Relaxed point defects in NiTaTe2 (Pmna)

Each is one defect in a periodic cell, named by the atoms that it adds and removes. Nearby atoms may have rearranged, and its site needn't be the most stable one. Unless it was free, the lattice is the bulk crystal's, which may come from another functional.

One Te vacancy (Ni12Ta12Te23), relaxed in r2SCAN+rVV10:
47
Lattice="0 7.3604 -6.2401 7.8906 0 -6.2401 0 -7.3604 -12.4802" pbc="T T T"
Te 7.884 -1.688 -23.402
Ta 6.267 -0.067 -21.845
Ni 3.964 -0.882 -20.948
Te 5.933 -2.354 -20.25
Ni 7.89 -0.642 -19.833
Ta 5.604 -0.053 -18.707
Ta 2.323 0.008 -18.716
Ni 7.887 0.833 -17.873
Te 3.913 -1.656 -17.155
Te 5.959 2.307 -17.228
Te 5.99 -5.058 -17.004
Ni 3.976 0.857 -16.503
Ta 1.643 -0.061 -15.613
Ta 6.255 -0.01 -15.599
Ni 3.945 -0.887 -14.709
Te 5.942 -2.325 -14.054
Te 3.872 1.62 -14.063
Te 7.883 1.65 -14.051
Te 4.019 -5.75 -14.019
Te 1.966 -2.347 -14.016
Te 5.9 5.061 -14.03
Ni 7.888 6.496 -13.356
Ta 2.284 -0.03 -12.496
Ta 5.56 0.023 -12.498
Ni 7.89 0.877 -11.583
Ni 0.005 -6.534 -11.545
Te 0.007 -1.599 -10.984
Te 1.924 2.316 -11.004
Te 3.961 -1.613 -10.925
Te 7.879 -1.612 -10.901
Te 5.902 2.334 -10.931
Te 3.948 5.72 -10.922
Te 1.935 -5.062 -10.798
Ni 3.918 0.881 -10.249
Ta 1.612 0.011 -9.359
Ta 6.256 0.026 -9.347
Ni 3.927 -0.834 -8.461
Te 1.953 -2.307 -7.812
Te 3.953 1.66 -7.784
Te 1.975 5.038 -7.789
Ni 0 -0.836 -7.123
Ta 2.329 0.021 -6.232
Ta 5.573 0.018 -6.223
Te 1.974 2.329 -4.657
Ni 3.946 0.864 -4.001
Ta 1.642 -0.006 -3.112
Te 0.014 1.629 -1.534

One Ta vacancy (Ni12Ta11Te24), relaxed in r2SCAN+rVV10:
47
Lattice="0 7.3604 -6.2401 7.8906 0 -6.2401 0 -7.3604 -12.4802" pbc="T T T"
Ta 6.218 0.056 -21.828
Ni 3.957 -0.938 -21.045
Te 5.926 -2.31 -20.274
Te 7.849 1.669 -20.251
Ta 5.629 0.015 -18.719
Ni 7.863 -6.464 -17.758
Te 5.894 -4.981 -17.154
Te 0.047 -1.543 -17.155
Te 3.882 -1.461 -17.197
Te 5.913 2.338 -17.138
Ni 3.946 0.943 -16.407
Ta 6.217 -0.047 -15.64
Ta 1.647 0.089 -15.576
Ni 3.964 -0.854 -14.677
Te 5.901 -2.368 -14.057
Te 1.98 -2.307 -14.053
Te 3.857 -5.893 -14.009
Te 3.956 1.658 -13.987
Te 5.933 5.04 -14.037
Ni 7.875 -0.883 -13.401
Ni 0.023 -0.834 -13.381
Ni 7.888 6.502 -13.397
Ta 5.555 -0.051 -12.477
Ta 2.323 -0.004 -12.462
Ni 0.009 0.869 -11.571
Te 3.955 5.712 -10.984
Te 1.947 -5.037 -10.889
Te 3.934 -1.658 -10.913
Te 0.026 -1.644 -10.926
Te 7.821 -1.646 -10.942
Te 1.994 2.328 -10.918
Te 5.945 2.299 -10.943
Ni 3.971 0.85 -10.256
Ta 1.655 -0.018 -9.375
Ta 6.281 0.009 -9.327
Ni 3.954 -0.858 -8.462
Te 1.972 -2.336 -7.799
Te 0.02 1.593 -7.833
Te 3.963 1.647 -7.807
Te 1.947 5.058 -7.834
Ta 2.319 0.007 -6.273
Ta 5.61 0.037 -6.245
Ni 0.021 0.837 -5.365
Te 1.966 2.313 -4.674
Ni 3.953 0.859 -4.057
Ta 1.635 -0.056 -3.127
Te 0.051 1.597 -1.521
